Relaxed surfaces of Zr6Os2Re (I4/mcm)

Miller indices refer to the conventional cell with roughly a = 6.4 Å, c = 18.0 Å. A slab's termination, or an adsorbate's site, needn't be the most stable one. Unless it was free, the lattice is the bulk crystal's, which may come from another functional.

A (110) slab (12 Os, 6 Re and 36 Zr atoms), relaxed in r2SCAN:
54
Lattice="9.0882 0 0 -4.5441 8.9796 0 0 0 28.6322" pbc="T T F"
Zr 3.77 3.044 7.77
Zr -0.774 5.935 7.77
Zr 5.649 0 7.867
Zr 2.23 0 9.071
Zr 6.81 2.985 9.133
Zr 2.266 5.995 9.133
Os 4.47 1.46 9.61
Os -0.074 7.52 9.61
Re -0.036 4.51 9.723
Re 4.508 4.47 9.723
Os -0.011 1.539 9.866
Os 4.534 7.441 9.866
Zr 2.228 2.986 10.472
Zr -2.316 5.993 10.472
Zr 7.01 0 10.572
Zr 0.716 0 12.019
Zr 3.949 0 12.031
Zr -0.653 2.974 12.041
Zr 5.175 2.989 12.028
Zr 0.631 5.99 12.028
Zr 3.891 6.006 12.041
Zr 6.82 0 13.736
Zr 2.28 2.993 13.705
Zr -2.264 5.987 13.705
Os 0 1.492 14.316
Os 4.544 1.478 14.316
Re 0 4.498 14.316
Re 4.544 4.482 14.316
Os 0 7.501 14.316
Os 4.544 7.488 14.316
Zr 2.269 0 14.897
Zr 6.808 2.993 14.927
Zr 2.264 5.987 14.927
Zr 5.139 0 16.601
Zr 8.372 0 16.613
Zr 0.653 2.974 16.591
Zr 3.913 2.989 16.605
Zr -0.631 5.99 16.605
Zr 5.197 6.006 16.591
Zr 2.078 0 18.06
Zr 6.86 2.986 18.161
Zr 2.316 5.993 18.161
Os 0.011 1.539 18.766
Os 4.555 7.441 18.766
Re 0.036 4.51 18.909
Re 4.58 4.47 18.909
Os 4.618 1.46 19.022
Os 0.074 7.52 19.022
Zr 2.278 2.985 19.499
Zr -2.266 5.995 19.499
Zr 6.859 0 19.561
Zr 3.44 0 20.765
Zr 5.318 3.044 20.862
Zr 0.774 5.935 20.862

A (110) slab (12 Os, 6 Re and 36 Zr atoms), relaxed in r2SCAN with the first 18 atoms held:
54
Lattice="9.0882 0 0 -4.5441 8.9796 0 0 0 27.0026" pbc="T T F"
Zr 5.178 0 12.044
Zr 8.454 0 12.044
Zr 0.642 2.992 12.044
Zr 3.902 2.992 12.044
Zr -0.642 5.988 12.044
Zr 5.186 5.988 12.044
Zr 2.272 0 13.682
Zr 6.816 2.992 13.674
Zr 2.272 5.988 13.674
Os 0 1.488 14.316
Os 4.544 1.488 14.316
Re 0 4.49 14.316
Re 4.544 4.49 14.316
Os 0 7.492 14.316
Os 4.544 7.492 14.316
Zr 6.816 0 14.95
Zr 2.272 2.992 14.958
Zr -2.272 5.988 14.958
Zr 0.698 0 7.694
Zr 3.846 0 7.694
Zr -0.689 2.994 7.695
Zr 5.233 2.994 7.695
Zr 0.689 5.986 7.695
Zr 3.855 5.986 7.695
Zr 6.816 0 9.027
Zr 2.272 2.988 9.006
Zr -2.272 5.992 9.006
Os -0.005 1.487 9.676
Os 4.549 1.487 9.676
Re 0 4.49 9.683
Re 4.544 4.49 9.683
Os 0.005 7.493 9.676
Os 4.539 7.493 9.676
Zr 6.816 3 10.445
Zr 2.272 5.98 10.445
Zr 2.272 0 10.454
Zr 0.647 0 16.636
Zr 3.898 0 16.636
Zr -0.643 2.998 16.631
Zr 5.187 2.998 16.631
Zr 0.643 5.982 16.631
Zr 3.901 5.982 16.631
Zr 6.816 0 18.244
Zr 2.272 3.001 18.238
Zr -2.272 5.979 18.238
Os -0.001 1.503 18.78
Os 4.546 1.503 18.78
Re 0 4.49 18.839
Re 4.544 4.49 18.839
Os 0.001 7.477 18.78
Os 4.543 7.477 18.78
Zr 2.272 0 19.533
Zr 6.816 2.983 19.53
Zr 2.272 5.996 19.53

A (103) slab (12 Os, 6 Re and 36 Zr atoms), relaxed in r2SCAN:
54
Lattice="6.4263 0 0 -3.2132 13.174 0 0 0 26.572" pbc="T T F"
Zr 4.351 3.371 7.614
Zr 1.147 7.727 7.605
Zr -2.098 12.152 7.614
Re 3.183 0.695 7.831
Os -0.063 5.049 7.908
Os 3.15 9.435 7.899
Zr 1.25 2.559 8.163
Zr 4.449 6.958 8.189
Zr 1.23 11.354 8.197
Zr 5.293 0.947 9.664
Zr 2.088 5.324 9.682
Zr -1.12 9.721 9.682
Os 3.23 2.838 9.972
Os 0.026 7.236 9.953
Re 3.228 11.623 9.987
Zr 2.116 0.27 10.275
Zr -1.108 4.653 10.303
Zr 2.114 9.04 10.289
Zr 1.157 2.933 11.889
Zr 4.365 7.322 11.89
Zr 1.149 11.728 11.885
Os 0.001 0.409 12.193
Os 3.206 4.79 12.178
Re 0.003 9.189 12.179
Zr 4.396 2.258 12.514
Zr 1.175 6.647 12.518
Zr -2.033 11.051 12.518
Zr 2.03 0.579 14.058
Zr -1.18 4.96 14.054
Zr 2.039 9.364 14.054
Os -0.001 2.428 14.379
Re 3.211 6.823 14.393
Os 0.007 11.221 14.394
Zr 2.065 4.283 14.687
Zr -1.152 8.689 14.682
Zr 2.056 13.079 14.683
Zr 4.31 2.567 16.297
Zr 1.099 6.971 16.283
Zr -2.105 11.358 16.269
Os 3.196 0 16.6
Re -0.015 4.388 16.585
Os 3.187 8.775 16.619
Zr 1.133 1.89 16.909
Zr 4.333 6.29 16.89
Zr 1.126 10.687 16.89
Zr 5.176 0.279 18.409
Zr 1.983 4.657 18.375
Zr -1.235 9.053 18.383
Re 3.243 2.142 18.741
Os 0.063 6.576 18.673
Os 3.277 10.962 18.664
Zr 5.311 3.859 18.958
Zr 2.067 8.284 18.967
Zr -1.138 12.64 18.958

A (213) slab (16 Os, 8 Re and 48 Zr atoms), relaxed in r2SCAN:
72
Lattice="10.0639 0 0 2.0518 14.2224 0 0 0 24.0755" pbc="T T F"
Re 4.031 8.108 7.649
Os 6.676 3.386 7.723
Os 11.399 12.889 7.706
Zr 1.6 3.916 7.864
Zr 9.029 8.639 7.873
Zr 6.319 13.383 7.867
Zr 7.86 0.8 8.133
Zr 5.185 5.559 8.144
Zr 2.536 10.242 8.117
Zr 1.015 0.723 8.185
Zr 8.415 5.437 8.209
Zr 5.738 10.157 8.19
Zr 4.465 2.294 8.744
Zr 1.8 7.037 8.739
Zr 9.186 11.78 8.724
Os 9.421 2.944 8.767
Os 6.762 7.682 8.764
Re 4.062 12.421 8.752
Re 2.019 2.547 10.011
Os 9.392 7.279 10.01
Os 6.732 12.014 10.008
Zr 7.02 3.258 10.267
Zr 4.357 7.975 10.254
Zr 11.747 12.733 10.257
Zr 3.014 0.025 10.63
Zr 10.42 4.777 10.646
Zr 7.749 9.521 10.641
Zr 3.596 4.751 10.832
Zr 10.987 9.48 10.818
Zr 8.301 14.215 10.82
Zr 9.695 1.61 11.185
Zr 7.029 6.352 11.184
Zr 4.369 11.075 11.158
Os 9.348 11.691 11.35
Os 4.65 2.22 11.367
Re 1.958 6.955 11.387
Os 7.27 1.868 12.709
Os 4.624 6.619 12.726
Re 1.95 11.355 12.689
Zr 2.226 2.477 12.891
Zr 9.604 7.235 12.918
Zr 6.944 11.958 12.892
Zr 10.376 13.559 13.244
Zr 5.672 4.095 13.256
Zr 2.986 8.83 13.258
Zr 8.907 4.062 13.445
Zr 6.223 8.789 13.435
Zr 3.552 13.533 13.429
Zr 4.9 0.829 13.809
Zr 2.226 5.577 13.819
Zr 9.616 10.335 13.821
Re 9.902 1.54 14.064
Os 7.241 6.296 14.068
Os 4.581 11.031 14.065
Os 2.5 1.144 15.308
Zr 7.456 1.793 15.332
Re 9.911 5.889 15.324
Os 7.211 10.628 15.311
Zr 2.109 11.273 15.337
Zr 4.787 6.53 15.351
Zr 4.061 3.288 15.942
Zr 0.842 3.365 15.89
Zr 8.235 8.153 15.885
Zr 8.787 12.751 15.932
Zr 5.557 12.873 15.867
Zr 1.372 8.068 15.959
Zr 0.257 0.171 16.212
Zr 7.653 4.927 16.209
Zr 4.944 9.671 16.203
Os 5.245 0.702 16.352
Os 2.573 5.421 16.37
Re 9.941 10.202 16.426

A (112) slab (12 Os, 6 Re and 36 Zr atoms), relaxed in r2SCAN:
54
Lattice="9.0882 0 0 0 10.0639 0 0 0 26.0321" pbc="T T F"
Zr 6.816 5.18 7.613
Zr 6.816 1.973 7.738
Os 4.71 3.422 7.797
Os 8.922 3.422 7.797
Zr 5.252 8.312 7.832
Zr 8.38 8.312 7.832
Zr 2.272 4.454 8.632
Re 4.565 6.062 8.926
Re 9.067 6.062 8.926
Zr 0.623 1.161 9.067
Zr 3.921 1.161 9.067
Zr 2.272 7.74 9.086
Zr 6.816 7.063 10.234
Zr 5.208 3.753 10.323
Zr 8.424 3.753 10.323
Os 0.049 8.77 10.268
Os 4.495 8.77 10.268
Zr 6.816 0.267 10.419
Zr 0.658 6.392 11.648
Zr 3.886 6.392 11.648
Zr 2.272 9.835 11.57
Os 0.009 1.337 11.655
Os 4.535 1.337 11.655
Zr 2.272 3.028 11.705
Zr 6.816 2.371 12.919
Re 4.546 4.006 13.016
Re 9.086 4.006 13.016
Zr 5.198 9.038 13.016
Zr 8.434 9.038 13.016
Zr 6.816 5.641 13.113
Zr 2.272 4.984 14.327
Zr 0.658 1.62 14.384
Zr 3.886 1.62 14.384
Os 0.009 6.675 14.378
Os 4.535 6.675 14.378
Zr 2.272 8.241 14.462
Zr 6.816 7.745 15.613
Zr 5.208 4.259 15.709
Zr 8.424 4.259 15.709
Zr 6.816 0.949 15.798
Os 0.049 9.306 15.764
Os 4.495 9.306 15.764
Zr 2.272 0.273 16.946
Zr 0.623 6.852 16.965
Zr 3.921 6.852 16.965
Re 4.565 1.95 17.106
Re 9.067 1.95 17.106
Zr 2.272 3.558 17.4
Os 4.71 4.59 18.235
Os 8.922 4.59 18.235
Zr 5.252 9.764 18.2
Zr 8.38 9.764 18.2
Zr 6.816 6.039 18.294
Zr 6.816 2.832 18.419

A (211) slab (16 Os, 8 Re and 48 Zr atoms), relaxed in r2SCAN:
72
Lattice="10.0639 0 0 3.9087 12.9846 0 0 0 26.279" pbc="T T F"
Zr 5.709 2.559 7.655
Zr 9.633 8.697 7.988
Os 7.333 9.913 7.986
Zr 7.703 12.574 7.952
Re 10.139 11.198 8.239
Zr 11.18 5.072 8.574
Zr 7.747 5.163 8.6
Zr 9.091 1.986 8.845
Zr 4.964 10.948 8.837
Os 12.574 12.223 8.767
Os 1.437 0.531 9.118
Re 4.051 1.866 9.417
Zr 3.024 7.655 9.539
Zr 6.413 7.95 9.557
Zr 6.394 0.288 9.804
Os 6.791 3.101 9.87
Zr 4.424 4.65 9.873
Os 9.452 4.305 10.311
Zr 8.4 10.278 10.316
Zr 11.622 10.317 10.415
Zr 1.707 2.779 10.633
Zr 9.701 7.186 10.783
Re 2.017 5.606 10.893
Zr 13.692 12.718 11.134
Zr 6.887 12.916 11.239
Os 4.646 6.911 11.469
Zr 7.027 5.516 11.658
Zr 4.891 9.707 11.87
Os 7.288 8.176 12.036
Zr 5.062 2.305 12.095
Zr 8.342 2.486 12.157
Re 9.945 9.433 12.508
Zr 12.293 7.991 12.601
Zr 10.297 12.216 12.821
Os 12.649 10.727 12.948
Zr 10.392 4.786 13.077
Zr 3.581 5.018 13.202
Os 5.233 12.062 13.331
Zr 7.585 10.573 13.458
Zr 1.68 1.813 13.678
Re 4.028 0.371 13.771
Zr 5.631 7.318 14.122
Os 6.685 1.628 14.243
Zr 8.911 7.5 14.184
Zr 9.082 0.097 14.409
Zr 6.945 4.288 14.621
Os 9.326 2.893 14.81
Zr 10.994 9.873 15.04
Zr 4.189 10.071 15.145
Re 1.892 4.198 15.386
Zr 4.272 2.618 15.496
Zr 2.201 7.025 15.646
Zr 6.259 12.472 15.864
Os 4.52 5.499 15.968
Zr 9.481 12.51 15.963
Zr 9.548 5.154 16.406
Os 7.182 6.704 16.409
Zr 7.578 9.516 16.475
Zr 7.559 1.854 16.722
Zr 0.884 2.149 16.74
Re 9.921 7.938 16.862
Os 12.536 9.273 17.161
Zr 4.882 7.818 17.434
Zr 12.917 11.841 17.442
Os 5.308 10.566 17.512
Zr 6.226 4.641 17.68
Zr 2.792 4.732 17.705
Re 7.742 11.59 18.04
Zr 4.34 1.107 18.291
Zr 10.179 10.215 18.327
Os 10.549 12.875 18.294
Zr 8.264 7.245 18.624

A (102) slab (16 Os, 8 Re and 48 Zr atoms), relaxed in r2SCAN:
72
Lattice="6.4263 0 0 0 22.0845 0 0 0 25.5824" pbc="T T F"
Zr 1.536 7.268 7.707
Re 3.242 5.398 7.763
Zr 1.137 3.757 7.869
Zr 1.733 14.155 8.449
Zr 2.165 10.648 8.497
Os 0.033 12.211 8.511
Zr 4.427 3.105 8.64
Os 6.339 1.191 8.67
Zr 4.315 21.584 8.691
Zr 5.352 9.882 9.241
Os 3.345 7.989 9.269
Zr 5.407 6.115 9.42
Zr 1.001 17.448 9.373
Os 3.114 19.079 9.397
Zr 1.188 20.967 9.389
Re 6.322 14.847 9.98
Zr 4.293 16.741 10.044
Zr 4.252 12.887 10.077
Zr 2.19 5.522 10.223
Re 0.01 3.718 10.294
Zr 2.07 1.805 10.395
Os 3.257 10.44 10.871
Zr 1.091 12.325 10.904
Zr 1.229 8.491 10.998
Zr 5.324 1.212 11.132
Os 3.219 21.516 11.107
Zr 5.269 19.624 11.164
Zr 2.001 15.297 11.782
Os 6.412 17.217 11.801
Zr 4.416 7.954 11.857
Zr 2.079 19.042 11.858
Os 6.419 6.083 11.983
Zr 4.366 4.185 12.145
Zr 5.237 14.755 12.539
Re 3.241 12.839 12.645
Zr 5.269 10.938 12.728
Re 3.185 1.765 12.938
Zr 1.158 3.667 12.855
Zr 1.19 21.934 13.044
Zr 2.061 10.419 13.437
Os 0.007 8.522 13.6
Zr 2.01 6.651 13.725
Zr 4.347 17.647 13.725
Os 0.015 19.472 13.782
Zr 4.425 21.392 13.8
Zr 1.157 17.065 14.418
Zr 1.102 13.392 14.451
Os 3.208 15.173 14.475
Zr 5.197 6.114 14.585
Zr 5.335 2.28 14.678
Os 3.169 4.164 14.712
Zr 4.356 12.8 15.188
Re 6.416 10.886 15.289
Zr 4.237 9.083 15.36
Zr 2.174 1.718 15.505
Zr 2.133 19.948 15.538
Re 0.104 21.842 15.602
Zr 1.019 8.49 16.163
Zr 5.239 15.722 16.194
Os 3.312 17.61 16.185
Zr 5.425 19.242 16.209
Zr 1.074 4.723 16.341
Os 3.081 6.616 16.313
Zr 1.999 11.5 16.943
Os 0.087 13.413 16.912
Zr 2.112 15.105 16.892
Zr 4.693 0.45 17.133
Os 6.394 2.394 17.072
Zr 4.262 3.956 17.086
Zr 5.29 10.848 17.713
Re 3.184 9.206 17.819
Zr 4.891 7.337 17.876
